Relaxed crystal structures

W2CuSn (P4/nmm), relaxed in r2SCAN:
{"group": "P4/nmm", "origin": 2, "cell": {"a": 3.246, "c": 12.608}, "sites": [["W", "2c", 0.25, 0.25, 0.3225], ["W", "2c", 0.25, 0.25, 0.5648], ["Cu", "2a", 0.75, 0.25, 0], ["Sn", "2c", 0.25, 0.25, 0.8207]]}

W2CuSn (P4/nmm), relaxed in r2SCAN:
{"group": "P4/nmm", "origin": 2, "cell": {"a": 3.176, "c": 135.956}, "sites": [["Cu", "2a", 0.75, 0.25, 0], ["Sn", "2c", 0.75, 0.75, 0.0172], ["Sn", "2c", 0.75, 0.75, 0.0441], ["Sn", "2c", 0.75, 0.75, 0.0712], ["Sn", "2c", 0.75, 0.75, 0.0984], ["Sn", "2c", 0.75, 0.75, 0.1255], ["Sn", "2c", 0.75, 0.75, 0.1527], ["Sn", "2c", 0.75, 0.75, 0.1798], ["Sn", "2c", 0.75, 0.75, 0.2069], ["Sn", "2c", 0.75, 0.75, 0.2342], ["Sn", "2c", 0.75, 0.75, 0.2603], ["Cu", "2c", 0.25, 0.25, 0.0298], ["Cu", "2c", 0.25, 0.25, 0.0575], ["Cu", "2c", 0.25, 0.25, 0.0848], ["Cu", "2c", 0.25, 0.25, 0.1119], ["Cu", "2c", 0.25, 0.25, 0.1391], ["Cu", "2c", 0.25, 0.25, 0.1663], ["Cu", "2c", 0.25, 0.25, 0.1934], ["Cu", "2c", 0.25, 0.25, 0.2203], ["Cu", "2c", 0.25, 0.25, 0.2478], ["W", "2c", 0.25, 0.25, 0.2738], ["W", "2c", 0.75, 0.75, 0.2847], ["W", "2c", 0.25, 0.25, 0.2965], ["W", "2c", 0.75, 0.75, 0.3079], ["W", "2c", 0.25, 0.25, 0.3197], ["W", "2c", 0.75, 0.75, 0.3313], ["W", "2c", 0.25, 0.25, 0.3429], ["W", "2c", 0.75, 0.75, 0.3546], ["W", "2c", 0.25, 0.25, 0.3662], ["W", "2c", 0.75, 0.75, 0.3778], ["W", "2c", 0.25, 0.25, 0.3895], ["W", "2c", 0.75, 0.75, 0.4011], ["W", "2c", 0.25, 0.25, 0.4127], ["W", "2c", 0.75, 0.75, 0.4244], ["W", "2c", 0.25, 0.25, 0.436], ["W", "2c", 0.75, 0.75, 0.4476], ["W", "2c", 0.25, 0.25, 0.4593], ["W", "2c", 0.75, 0.75, 0.4709], ["W", "2c", 0.25, 0.25, 0.4825], ["W", "2c", 0.75, 0.75, 0.4942]]}

W2CuSn (P3), relaxed in r2SCAN:
{"group": "P3", "cell": {"a": 4.476, "c": 89.175}, "sites": [["W", "1a", 0, 0, 0], ["W", "1b", "1/3", "2/3", 0.0081], ["W", "1c", "2/3", "1/3", 0.0187], ["W", "1a", 0, 0, 0.0289], ["W", "1b", "1/3", "2/3", 0.039], ["W", "1c", "2/3", "1/3", 0.0494], ["W", "1a", 0, 0, 0.0596], ["W", "1b", "1/3", "2/3", 0.07], ["W", "1c", "2/3", "1/3", 0.0802], ["W", "1a", 0, 0, 0.0905], ["W", "1b", "1/3", "2/3", 0.1007], ["W", "1c", "2/3", "1/3", 0.111], ["W", "1a", 0, 0, 0.1213], ["W", "1b", "1/3", "2/3", 0.1316], ["W", "1c", "2/3", "1/3", 0.1418], ["W", "1a", 0, 0, 0.1521], ["W", "1b", "1/3", "2/3", 0.1623], ["W", "1c", "2/3", "1/3", 0.1726], ["W", "1a", 0, 0, 0.1828], ["W", "1b", "1/3", "2/3", 0.1931], ["W", "1c", "2/3", "1/3", 0.2033], ["W", "1a", 0, 0, 0.2137], ["W", "1b", "1/3", "2/3", 0.2239], ["W", "1c", "2/3", "1/3", 0.2342], ["W", "1a", 0, 0, 0.2444], ["W", "1b", "1/3", "2/3", 0.2546], ["W", "1c", "2/3", "1/3", 0.2649], ["W", "1a", 0, 0, 0.2752], ["W", "1b", "1/3", "2/3", 0.2854], ["W", "1c", "2/3", "1/3", 0.2958], ["W", "1a", 0, 0, 0.306], ["W", "1b", "1/3", "2/3", 0.3163], ["W", "1c", "2/3", "1/3", 0.3265], ["W", "1a", 0, 0, 0.3368], ["W", "1b", "1/3", "2/3", 0.347], ["W", "1c", "2/3", "1/3", 0.3574], ["W", "1a", 0, 0, 0.3679], ["W", "1b", "1/3", "2/3", 0.377], ["W", "1c", "2/3", "1/3", 0.3891], ["W", "1a", 0, 0, 0.398], ["Cu", "1b", "1/3", "2/3", 0.4043], ["Cu", "3d", 0.3351, 0.0179, 0.4242], ["Cu", "3d", 0.665, -0.0011, 0.4472], ["Cu", "1a", 0, 0, 0.4701], ["Cu", "1b", "1/3", "2/3", 0.4699], ["Cu", "1c", "2/3", "1/3", 0.47], ["Cu", "3d", 0.334, 0.0015, 0.4929], ["Cu", "1a", 0, 0, 0.5159], ["Cu", "1b", "1/3", "2/3", 0.5155], ["Cu", "1c", "2/3", "1/3", 0.516], ["Cu", "3d", 0.6645, -0.0022, 0.5386], ["Cu", "1a", 0, 0, 0.9706], ["Sn", "1b", "1/3", "2/3", 0.5639], ["Sn", "1c", "2/3", "1/3", 0.5769], ["Sn", "1c", "2/3", "1/3", 0.6088], ["Sn", "1a", 0, 0, 0.6206], ["Sn", "1a", 0, 0, 0.6524], ["Sn", "1b", "1/3", "2/3", 0.6641], ["Sn", "1b", "1/3", "2/3", 0.6958], ["Sn", "1c", "2/3", "1/3", 0.7075], ["Sn", "1c", "2/3", "1/3", 0.7392], ["Sn", "1a", 0, 0, 0.7509], ["Sn", "1a", 0, 0, 0.7826], ["Sn", "1b", "1/3", "2/3", 0.7943], ["Sn", "1b", "1/3", "2/3", 0.826], ["Sn", "1c", "2/3", "1/3", 0.8377], ["Sn", "1c", "2/3", "1/3", 0.8694], ["Sn", "1a", 0, 0, 0.8813], ["Sn", "1a", 0, 0, 0.913], ["Sn", "1b", "1/3", "2/3", 0.9253], ["Sn", "1b", "1/3", "2/3", 0.9575], ["Sn", "1c", "2/3", "1/3", 0.985]]}

W2CuSn (Pm), relaxed in r2SCAN:
{"group": "Pm", "cell": {"a": 4.521, "b": 4.464, "c": 72.73, "beta": 89.85}, "sites": [["W", "1a", 0, 0, 0], ["W", "1b", 0.5606, 0.5, -0.0001], ["W", "1a", 0.5265, 0, 0.0207], ["W", "1b", 0.0357, 0.5, 0.0207], ["W", "1a", 0.0294, 0, 0.0425], ["W", "1b", 0.5306, 0.5, 0.0426], ["W", "1a", 0.5286, 0, 0.0641], ["W", "1b", 0.0286, 0.5, 0.0642], ["W", "1a", 0.0274, 0, 0.0859], ["W", "1b", 0.5276, 0.5, 0.0859], ["W", "1a", 0.5268, 0, 0.1077], ["W", "1b", 0.0269, 0.5, 0.1077], ["W", "1a", 0.0261, 0, 0.1294], ["W", "1b", 0.5258, 0.5, 0.1294], ["W", "1a", 0.525, 0, 0.1512], ["W", "1b", 0.0251, 0.5, 0.1513], ["W", "1a", 0.0241, 0, 0.1729], ["W", "1b", 0.5241, 0.5, 0.1729], ["W", "1a", 0.5233, 0, 0.1947], ["W", "1b", 0.0233, 0.5, 0.1948], ["W", "1a", 0.0223, 0, 0.2164], ["W", "1b", 0.5223, 0.5, 0.2164], ["W", "1a", 0.5214, 0, 0.2382], ["W", "1b", 0.0214, 0.5, 0.2382], ["W", "1a", 0.0205, 0, 0.2599], ["W", "1b", 0.5204, 0.5, 0.2599], ["W", "1a", 0.5195, 0, 0.2817], ["W", "1b", 0.0197, 0.5, 0.2817], ["W", "1a", 0.0186, 0, 0.3034], ["W", "1b", 0.5184, 0.5, 0.3034], ["W", "1a", 0.5177, 0, 0.3252], ["W", "1b", 0.0178, 0.5, 0.3252], ["W", "1a", 0.0168, 0, 0.347], ["W", "1b", 0.5167, 0.5, 0.347], ["W", "1a", 0.5164, 0, 0.3685], ["W", "1b", 0.0158, 0.5, 0.3685], ["W", "1a", 0.0184, 0, 0.3905], ["W", "1b", 0.5115, 0.5, 0.3906], ["W", "1a", 0.534, 0, 0.4108], ["W", "1b", -0.0054, 0.5, 0.4109], ["Sn", "1a", 0.0559, 0, 0.4351], ["Cu", "1b", 0.4751, 0.5, 0.4321], ["Cu", "1a", 0.5683, 0, 0.4539], ["Cu", "1b", 0.9045, 0.5, 0.4538], ["Cu", "1a", 0.0551, 0, 0.473], ["Sn", "1b", 0.4077, 0.5, 0.4729], ["Cu", "1a", 0.577, 0, 0.4915], ["Cu", "1b", 0.9028, 0.5, 0.4921], ["Sn", "1a", 0.069, 0, 0.5109], ["Cu", "1b", 0.4267, 0.5, 0.5108], ["Cu", "1a", 0.573, 0, 0.5304], ["Cu", "1b", 0.9031, 0.5, 0.5298], ["Cu", "1a", 0.0492, 0, 0.5491], ["Sn", "1b", 0.4083, 0.5, 0.5492], ["Cu", "1a", 0.5753, 0, 0.568], ["Cu", "1b", 0.9012, 0.5, 0.5686], ["Sn", "1a", 0.0713, 0, 0.5872], ["Cu", "1b", 0.4229, 0.5, 0.5873], ["Cu", "1a", 0.5784, 0, 0.6064], ["Cu", "1b", 0.8967, 0.5, 0.6064], ["Cu", "1a", 0.0497, 0, 0.6262], ["Sn", "1b", 0.3974, 0.5, 0.6251], ["Cu", "1a", 0.5634, 0, 0.643], ["Cu", "1b", 0.88, 0.5, 0.6458], ["Sn", "1a", 0.027, 0, 0.6659], ["Cu", "1b", 0.3738, 0.5, 0.6616], ["Sn", "1a", 0.5372, 0, 0.6908], ["Sn", "1b", 0.4766, 0.5, 0.7146], ["Sn", "1b", -0.0241, 0.5, 0.7379], ["Sn", "1a", -0.0132, 0, 0.7614], ["Sn", "1a", 0.4858, 0, 0.7846], ["Sn", "1b", 0.4819, 0.5, 0.808], ["Sn", "1b", -0.0191, 0.5, 0.8311], ["Sn", "1a", -0.0204, 0, 0.8546], ["Sn", "1a", 0.4787, 0, 0.8777], ["Sn", "1b", 0.4758, 0.5, 0.9013], ["Sn", "1b", -0.0248, 0.5, 0.9245], ["Sn", "1a", -0.0288, 0, 0.9483], ["Sn", "1a", 0.4826, 0, 0.9739], ["Cu", "1b", 0.087, 0.5, 0.9812]]}

W2CuSn (P3m1), relaxed in r2SCAN:
{"group": "P3m1", "cell": {"a": 4.398, "c": 85.389}, "sites": [["W", "1a", 0, 0, 0], ["W", "1b", "1/3", "2/3", 0.0091], ["W", "1c", "2/3", "1/3", 0.0203], ["W", "1a", 0, 0, 0.031], ["W", "1b", "1/3", "2/3", 0.0417], ["W", "1c", "2/3", "1/3", 0.0528], ["W", "1a", 0, 0, 0.0635], ["W", "1b", "1/3", "2/3", 0.0746], ["W", "1c", "2/3", "1/3", 0.0854], ["W", "1a", 0, 0, 0.0963], ["W", "1b", "1/3", "2/3", 0.1072], ["W", "1c", "2/3", "1/3", 0.1181], ["W", "1a", 0, 0, 0.129], ["W", "1b", "1/3", "2/3", 0.1399], ["W", "1c", "2/3", "1/3", 0.1508], ["W", "1a", 0, 0, 0.1617], ["W", "1b", "1/3", "2/3", 0.1725], ["W", "1c", "2/3", "1/3", 0.1835], ["W", "1a", 0, 0, 0.1943], ["W", "1b", "1/3", "2/3", 0.2053], ["W", "1c", "2/3", "1/3", 0.2162], ["W", "1a", 0, 0, 0.2271], ["W", "1b", "1/3", "2/3", 0.238], ["W", "1c", "2/3", "1/3", 0.2489], ["W", "1a", 0, 0, 0.2597], ["W", "1b", "1/3", "2/3", 0.2707], ["W", "1c", "2/3", "1/3", 0.2815], ["W", "1a", 0, 0, 0.2925], ["W", "1b", "1/3", "2/3", 0.3034], ["W", "1c", "2/3", "1/3", 0.3143], ["W", "1a", 0, 0, 0.3252], ["W", "1b", "1/3", "2/3", 0.336], ["W", "1c", "2/3", "1/3", 0.3469], ["W", "1a", 0, 0, 0.3579], ["W", "1b", "1/3", "2/3", 0.3688], ["W", "1c", "2/3", "1/3", 0.3796], ["W", "1a", 0, 0, 0.3907], ["W", "1b", "1/3", "2/3", 0.4012], ["W", "1c", "2/3", "1/3", 0.4122], ["W", "1a", 0, 0, 0.4222], ["Cu", "1c", "2/3", "1/3", 0.4431], ["Sn", "1b", "1/3", "2/3", 0.4371], ["Sn", "1c", "2/3", "1/3", 0.4731], ["Sn", "1b", "1/3", "2/3", 0.499], ["Sn", "1c", "2/3", "1/3", 0.5278], ["Sn", "1b", "1/3", "2/3", 0.5559], ["Sn", "1c", "2/3", "1/3", 0.5845], ["Sn", "1b", "1/3", "2/3", 0.613], ["Sn", "1c", "2/3", "1/3", 0.6413], ["Sn", "1b", "1/3", "2/3", 0.6699], ["Sn", "1c", "2/3", "1/3", 0.6982], ["Sn", "1b", "1/3", "2/3", 0.7268], ["Sn", "1c", "2/3", "1/3", 0.7552], ["Sn", "1b", "1/3", "2/3", 0.7839], ["Sn", "1c", "2/3", "1/3", 0.8121], ["Sn", "1b", "1/3", "2/3", 0.8408], ["Sn", "1c", "2/3", "1/3", 0.8692], ["Sn", "1b", "1/3", "2/3", 0.8976], ["Sn", "1c", "2/3", "1/3", 0.9264], ["Sn", "1b", "1/3", "2/3", 0.9539], ["Sn", "1c", "2/3", "1/3", 0.9846], ["Cu", "1a", 0, 0, 0.4545], ["Cu", "1a", 0, 0, 0.4843], ["Cu", "1a", 0, 0, 0.5133], ["Cu", "1a", 0, 0, 0.5417], ["Cu", "1a", 0, 0, 0.5702], ["Cu", "1a", 0, 0, 0.5987], ["Cu", "1a", 0, 0, 0.6272], ["Cu", "1a", 0, 0, 0.6556], ["Cu", "1a", 0, 0, 0.6841], ["Cu", "1a", 0, 0, 0.7126], ["Cu", "1a", 0, 0, 0.741], ["Cu", "1a", 0, 0, 0.7695], ["Cu", "1a", 0, 0, 0.798], ["Cu", "1a", 0, 0, 0.8264], ["Cu", "1a", 0, 0, 0.8549], ["Cu", "1a", 0, 0, 0.8834], ["Cu", "1a", 0, 0, 0.9119], ["Cu", "1a", 0, 0, 0.9405], ["Cu", "1a", 0, 0, 0.9693]]}

W2CuSn (P21/m), relaxed in r2SCAN:
{"group": "P2_1/m", "cell": {"a": 5.199, "b": 4.418, "c": 61.546, "beta": 88.98}, "sites": [["W", "2e", 0.8623, 0.25, 0.0055], ["W", "2e", 0.5873, 0.75, 0.0166], ["W", "2e", 0.312, 0.25, 0.0277], ["W", "2e", 0.0371, 0.75, 0.0388], ["W", "2e", 0.7615, 0.25, 0.0499], ["W", "2e", 0.4864, 0.75, 0.061], ["W", "2e", 0.2112, 0.25, 0.0722], ["W", "2e", 0.9362, 0.75, 0.0832], ["W", "2e", 0.6604, 0.25, 0.0943], ["W", "2e", 0.3866, 0.75, 0.1054], ["W", "2e", 0.1102, 0.25, 0.1166], ["W", "2e", 0.8355, 0.75, 0.1276], ["W", "2e", 0.5589, 0.25, 0.1388], ["W", "2e", 0.2858, 0.75, 0.1498], ["W", "2e", 0.008, 0.25, 0.1613], ["W", "2e", 0.7363, 0.75, 0.1716], ["W", "2e", 0.4564, 0.25, 0.1831], ["W", "2e", 0.1881, 0.75, 0.1942], ["W", "2e", 0.9046, 0.25, 0.205], ["W", "2e", 0.6447, 0.75, 0.2136], ["Cu", "2e", 0.0638, 0.75, 0.2383], ["Cu", "2e", 0.5686, 0.75, 0.2544], ["Cu", "2e", 0.0568, 0.25, 0.3054], ["Cu", "2e", 0.5549, 0.25, 0.3062], ["Cu", "2e", 0.0288, 0.75, 0.3608], ["Cu", "2e", 0.5326, 0.75, 0.3609], ["Cu", "2e", 0.0142, 0.25, 0.4169], ["Cu", "2e", 0.516, 0.25, 0.4162], ["Cu", "2e", 0.0047, 0.75, 0.4723], ["Cu", "2e", 0.5052, 0.75, 0.4722], ["Sn", "2e", 0.3642, 0.25, 0.2313], ["Sn", "2e", 0.8503, 0.25, 0.2649], ["Sn", "2e", 0.3028, 0.75, 0.2898], ["Sn", "2e", 0.801, 0.75, 0.3214], ["Sn", "2e", 0.2809, 0.25, 0.3449], ["Sn", "2e", 0.7778, 0.25, 0.3777], ["Sn", "2e", 0.2662, 0.75, 0.3998], ["Sn", "2e", 0.7595, 0.75, 0.4335], ["Sn", "2e", 0.2605, 0.25, 0.4552], ["Sn", "2e", 0.7493, 0.25, 0.4891]]}

W2CuSn (P3), relaxed in r2SCAN:
{"group": "P3", "cell": {"a": 4.479, "c": 87.582}, "sites": [["W", "1a", 0, 0, 0], ["W", "1b", "1/3", "2/3", 0.0085], ["W", "1c", "2/3", "1/3", 0.0193], ["W", "1a", 0, 0, 0.0297], ["W", "1b", "1/3", "2/3", 0.0399], ["W", "1c", "2/3", "1/3", 0.0505], ["W", "1a", 0, 0, 0.0609], ["W", "1b", "1/3", "2/3", 0.0714], ["W", "1c", "2/3", "1/3", 0.0818], ["W", "1a", 0, 0, 0.0923], ["W", "1b", "1/3", "2/3", 0.1026], ["W", "1c", "2/3", "1/3", 0.1131], ["W", "1a", 0, 0, 0.1236], ["W", "1b", "1/3", "2/3", 0.134], ["W", "1c", "2/3", "1/3", 0.1445], ["W", "1a", 0, 0, 0.1549], ["W", "1b", "1/3", "2/3", 0.1653], ["W", "1c", "2/3", "1/3", 0.1758], ["W", "1a", 0, 0, 0.1862], ["W", "1b", "1/3", "2/3", 0.1967], ["W", "1c", "2/3", "1/3", 0.2071], ["W", "1a", 0, 0, 0.2176], ["W", "1b", "1/3", "2/3", 0.228], ["W", "1c", "2/3", "1/3", 0.2384], ["W", "1a", 0, 0, 0.2488], ["W", "1b", "1/3", "2/3", 0.2593], ["W", "1c", "2/3", "1/3", 0.2697], ["W", "1a", 0, 0, 0.2802], ["W", "1b", "1/3", "2/3", 0.2906], ["W", "1c", "2/3", "1/3", 0.3011], ["W", "1a", 0, 0, 0.3115], ["W", "1b", "1/3", "2/3", 0.3219], ["W", "1c", "2/3", "1/3", 0.3323], ["W", "1a", 0, 0, 0.3429], ["W", "1b", "1/3", "2/3", 0.3533], ["W", "1c", "2/3", "1/3", 0.3638], ["W", "1a", 0, 0, 0.3742], ["W", "1b", "1/3", "2/3", 0.3845], ["W", "1c", "2/3", "1/3", 0.3952], ["W", "1a", 0, 0, 0.4038], ["Sn", "1b", "1/3", "2/3", 0.419], ["Cu", "1c", "2/3", "1/3", 0.4281], ["Cu", "1a", 0, 0, 0.4326], ["Cu", "3d", 0.3455, 0.003, 0.4538], ["Cu", "3d", 0.6681, -0.0021, 0.4769], ["Cu", "1a", 0, 0, 0.5003], ["Cu", "1b", "1/3", "2/3", 0.5], ["Cu", "1c", "2/3", "1/3", 0.5], ["Cu", "3d", 0.3332, -0.0033, 0.5233], ["Cu", "3d", 0.6656, 0.0045, 0.5465], ["Cu", "1c", "2/3", "1/3", 0.5715], ["Sn", "1a", 0, 0, 0.5718], ["Sn", "1b", "1/3", "2/3", 0.589], ["Sn", "1b", "1/3", "2/3", 0.6219], ["Sn", "1c", "2/3", "1/3", 0.6338], ["Sn", "1c", "2/3", "1/3", 0.6662], ["Sn", "1a", 0, 0, 0.6781], ["Sn", "1a", 0, 0, 0.7104], ["Sn", "1b", "1/3", "2/3", 0.7222], ["Sn", "1b", "1/3", "2/3", 0.7545], ["Sn", "1c", "2/3", "1/3", 0.7664], ["Sn", "1c", "2/3", "1/3", 0.7987], ["Sn", "1a", 0, 0, 0.8106], ["Sn", "1a", 0, 0, 0.8429], ["Sn", "1b", "1/3", "2/3", 0.8548], ["Sn", "1b", "1/3", "2/3", 0.8871], ["Sn", "1c", "2/3", "1/3", 0.8991], ["Sn", "1c", "2/3", "1/3", 0.9316], ["Cu", "1a", 0, 0, 0.9422], ["Sn", "1b", "1/3", "2/3", 0.9539], ["Cu", "1a", 0, 0, 0.9706], ["Sn", "1c", "2/3", "1/3", 0.9855]]}

CuSn (Cmcm), relaxed in r2SCAN:
{"group": "Cmcm", "cell": {"a": 3.834, "b": 9.292, "c": 4.09}, "sites": [["Sn", "4c", 0, 0.1374, 0.25], ["Cu", "4c", 0, 0.4237, 0.25]]}

W2CuSn (Pmm2), relaxed in r2SCAN:
{"group": "Pmm2", "cell": {"a": 3.163, "b": 3.129, "c": 144.777}, "sites": [["W", "1a", 0, 0, 0], ["W", "1d", 0.5, 0.5, 0.0103], ["W", "1a", 0, 0, 0.0215], ["W", "1d", 0.5, 0.5, 0.0323], ["W", "1a", 0, 0, 0.0434], ["W", "1d", 0.5, 0.5, 0.0544], ["W", "1a", 0, 0, 0.0654], ["W", "1d", 0.5, 0.5, 0.0764], ["W", "1a", 0, 0, 0.0874], ["W", "1d", 0.5, 0.5, 0.0984], ["W", "1a", 0, 0, 0.1094], ["W", "1d", 0.5, 0.5, 0.1204], ["W", "1a", 0, 0, 0.1314], ["W", "1d", 0.5, 0.5, 0.1424], ["W", "1a", 0, 0, 0.1534], ["W", "1d", 0.5, 0.5, 0.1644], ["W", "1a", 0, 0, 0.1754], ["W", "1d", 0.5, 0.5, 0.1864], ["W", "1a", 0, 0, 0.1974], ["W", "1d", 0.5, 0.5, 0.2084], ["W", "1a", 0, 0, 0.2194], ["W", "1d", 0.5, 0.5, 0.2304], ["W", "1a", 0, 0, 0.2414], ["W", "1d", 0.5, 0.5, 0.2524], ["W", "1a", 0, 0, 0.2634], ["W", "1d", 0.5, 0.5, 0.2744], ["W", "1a", 0, 0, 0.2854], ["W", "1d", 0.5, 0.5, 0.2964], ["W", "1a", 0, 0, 0.3074], ["W", "1d", 0.5, 0.5, 0.3184], ["W", "1a", 0, 0, 0.3294], ["W", "1d", 0.5, 0.5, 0.3404], ["W", "1a", 0, 0, 0.3514], ["W", "1d", 0.5, 0.5, 0.3624], ["W", "1a", 0, 0, 0.3734], ["W", "1d", 0.5, 0.5, 0.3844], ["W", "1a", 0, 0, 0.3954], ["W", "1d", 0.5, 0.5, 0.4064], ["W", "1a", 0, 0, 0.4175], ["W", "1d", 0.5, 0.5, 0.4279], ["Cu", "1a", 0, 0, 0.4378], ["Cu", "1d", 0.5, 0.5, 0.4464], ["Cu", "1a", 0, 0, 0.455], ["Cu", "1d", 0.5, 0.5, 0.4636], ["Cu", "1a", 0, 0, 0.4722], ["Cu", "1d", 0.5, 0.5, 0.4808], ["Cu", "1a", 0, 0, 0.4894], ["Cu", "1d", 0.5, 0.5, 0.498], ["Cu", "1a", 0, 0, 0.5065], ["Cu", "1d", 0.5, 0.5, 0.5152], ["Cu", "1a", 0, 0, 0.5237], ["Cu", "1d", 0.5, 0.5, 0.5323], ["Cu", "1a", 0, 0, 0.5409], ["Cu", "1d", 0.5, 0.5, 0.5495], ["Cu", "1a", 0, 0, 0.5581], ["Cu", "1d", 0.5, 0.5, 0.5666], ["Cu", "1a", 0, 0, 0.5752], ["Cu", "1d", 0.5, 0.5, 0.5838], ["Cu", "1a", 0, 0, 0.5925], ["Cu", "1d", 0.5, 0.5, 0.6009], ["Sn", "1a", 0, 0, 0.6127], ["Sn", "1d", 0.5, 0.5, 0.6338], ["Sn", "1b", 0, 0.5, 0.6531], ["Sn", "1d", 0.5, 0.5, 0.6727], ["Sn", "1b", 0, 0.5, 0.6923], ["Sn", "1d", 0.5, 0.5, 0.712], ["Sn", "1b", 0, 0.5, 0.7317], ["Sn", "1d", 0.5, 0.5, 0.7512], ["Sn", "1b", 0, 0.5, 0.7709], ["Sn", "1d", 0.5, 0.5, 0.7905], ["Sn", "1b", 0, 0.5, 0.8101], ["Sn", "1d", 0.5, 0.5, 0.8298], ["Sn", "1b", 0, 0.5, 0.8494], ["Sn", "1d", 0.5, 0.5, 0.8691], ["Sn", "1b", 0, 0.5, 0.8887], ["Sn", "1d", 0.5, 0.5, 0.9084], ["Sn", "1b", 0, 0.5, 0.9279], ["Sn", "1d", 0.5, 0.5, 0.9477], ["Sn", "1b", 0, 0.5, 0.9672], ["Sn", "1d", 0.5, 0.5, 0.9868]]}

W2CuSn (Pm), relaxed in r2SCAN:
{"group": "Pm", "cell": {"a": 4.492, "b": 4.456, "c": 76.827, "beta": 89.44}, "sites": [["W", "1a", 0, 0, 0], ["W", "1b", 0.4959, 0.5, -0.0004], ["W", "1a", 0.4952, 0, 0.0191], ["W", "1b", -0.0048, 0.5, 0.0189], ["W", "1a", -0.0083, 0, 0.0401], ["W", "1b", 0.4919, 0.5, 0.04], ["W", "1a", 0.4883, 0, 0.0604], ["W", "1b", -0.0117, 0.5, 0.0603], ["W", "1a", -0.0152, 0, 0.0811], ["W", "1b", 0.4848, 0.5, 0.0811], ["W", "1a", 0.4815, 0, 0.1017], ["W", "1b", -0.0186, 0.5, 0.1017], ["W", "1a", -0.0219, 0, 0.1224], ["W", "1b", 0.4781, 0.5, 0.1224], ["W", "1a", 0.4747, 0, 0.1431], ["W", "1b", -0.0254, 0.5, 0.143], ["W", "1a", -0.0287, 0, 0.1636], ["W", "1b", 0.4713, 0.5, 0.1636], ["W", "1a", 0.4679, 0, 0.1843], ["W", "1b", -0.0322, 0.5, 0.1843], ["W", "1a", -0.0356, 0, 0.2048], ["W", "1b", 0.4645, 0.5, 0.2048], ["W", "1a", 0.4611, 0, 0.2256], ["W", "1b", -0.039, 0.5, 0.2255], ["W", "1a", -0.0424, 0, 0.2461], ["W", "1b", 0.4576, 0.5, 0.2461], ["W", "1a", 0.454, 0, 0.2668], ["W", "1b", -0.0459, 0.5, 0.2668], ["W", "1a", -0.0494, 0, 0.2874], ["W", "1b", 0.4505, 0.5, 0.2874], ["W", "1a", 0.4474, 0, 0.3081], ["W", "1b", -0.0532, 0.5, 0.3081], ["W", "1a", -0.0564, 0, 0.3287], ["W", "1b", 0.4438, 0.5, 0.3287], ["W", "1a", 0.4418, 0, 0.3493], ["W", "1b", -0.0613, 0.5, 0.3493], ["W", "1a", -0.057, 0, 0.37], ["W", "1b", 0.43, 0.5, 0.3699], ["W", "1a", 0.4703, 0, 0.3897], ["W", "1b", -0.104, 0.5, 0.3897], ["Cu", "1a", -0.0065, 0, 0.4085], ["Cu", "1b", 0.3675, 0.5, 0.4083], ["Cu", "1a", 0.5009, 0, 0.4244], ["Cu", "1b", 0.8543, 0.5, 0.4242], ["Cu", "1a", 0.0072, 0, 0.4406], ["Cu", "1b", 0.3409, 0.5, 0.4401], ["Cu", "1a", 0.5101, 0, 0.4566], ["Cu", "1b", 0.832, 0.5, 0.4562], ["Cu", "1a", 0.0086, 0, 0.4725], ["Cu", "1b", 0.3276, 0.5, 0.4718], ["Cu", "1a", 0.5049, 0, 0.4887], ["Cu", "1b", 0.8214, 0.5, 0.4878], ["Cu", "1a", 0.0011, 0, 0.5046], ["Cu", "1b", 0.3151, 0.5, 0.5035], ["Cu", "1a", 0.4954, 0, 0.5208], ["Cu", "1b", 0.809, 0.5, 0.5193], ["Cu", "1a", -0.0109, 0, 0.5367], ["Cu", "1b", 0.2993, 0.5, 0.5351], ["Cu", "1a", 0.4934, 0, 0.5526], ["Cu", "1b", 0.7792, 0.5, 0.5507], ["Sn", "1a", -0.0014, 0, 0.6107], ["Sn", "1b", 0.2479, 0.5, 0.5691], ["Sn", "1a", 0.5049, 0, 0.588], ["Sn", "1b", 0.4422, 0.5, 0.6549], ["Sn", "1b", -0.0539, 0.5, 0.6329], ["Sn", "1a", -0.0542, 0, 0.6992], ["Sn", "1a", 0.4497, 0, 0.6772], ["Sn", "1b", 0.4358, 0.5, 0.7434], ["Sn", "1b", -0.0605, 0.5, 0.7214], ["Sn", "1a", -0.071, 0, 0.7876], ["Sn", "1a", 0.4327, 0, 0.7656], ["Sn", "1b", 0.4232, 0.5, 0.8318], ["Sn", "1b", -0.0731, 0.5, 0.8099], ["Sn", "1a", 0.4126, 0, 0.8541], ["Sn", "1a", 0.9086, 0, 0.8761], ["Sn", "1b", 0.4298, 0.5, 0.921], ["Sn", "1b", -0.0669, 0.5, 0.8984], ["Sn", "1a", 0.2353, 0, 0.9418], ["Sn", "1a", 0.5149, 0, 0.9753], ["Sn", "1b", 0.0062, 0.5, 0.9743]]}

W2CuSn (F-43m), relaxed in r2SCAN:
{"group": "F-43m", "cell": {"a": 6.359}, "sites": [["W", "4a", 0, 0, 0], ["W", "4c", 0.25, 0.25, 0.25], ["Cu", "4b", 0.5, 0.5, 0.5], ["Sn", "4d", 0.75, 0.75, 0.75]]}

W2CuSn (R-3m), relaxed in r2SCAN:
{"group": "R-3m", "cell": {"a": 4.425, "c": 125.296}, "sites": [["W", "6c", 0, 0, 0.0111], ["W", "6c", 0, 0, 0.0332], ["W", "6c", 0, 0, 0.0552], ["W", "6c", 0, 0, 0.2639], ["W", "6c", 0, 0, 0.2852], ["W", "6c", 0, 0, 0.3074], ["W", "6c", 0, 0, 0.3297], ["W", "6c", 0, 0, 0.3517], ["W", "6c", 0, 0, 0.3739], ["W", "6c", 0, 0, 0.3961], ["Cu", "6c", 0, 0, 0.0763], ["Cu", "6c", 0, 0, 0.1812], ["Cu", "6c", 0, 0, 0.2008], ["Cu", "6c", 0, 0, 0.2205], ["Cu", "6c", 0, 0, 0.4168], ["Sn", "6c", 0, 0, 0.123], ["Sn", "6c", 0, 0, 0.1593], ["Sn", "6c", 0, 0, 0.2419], ["Sn", "6c", 0, 0, 0.4391], ["Sn", "6c", 0, 0, 0.4752]]}
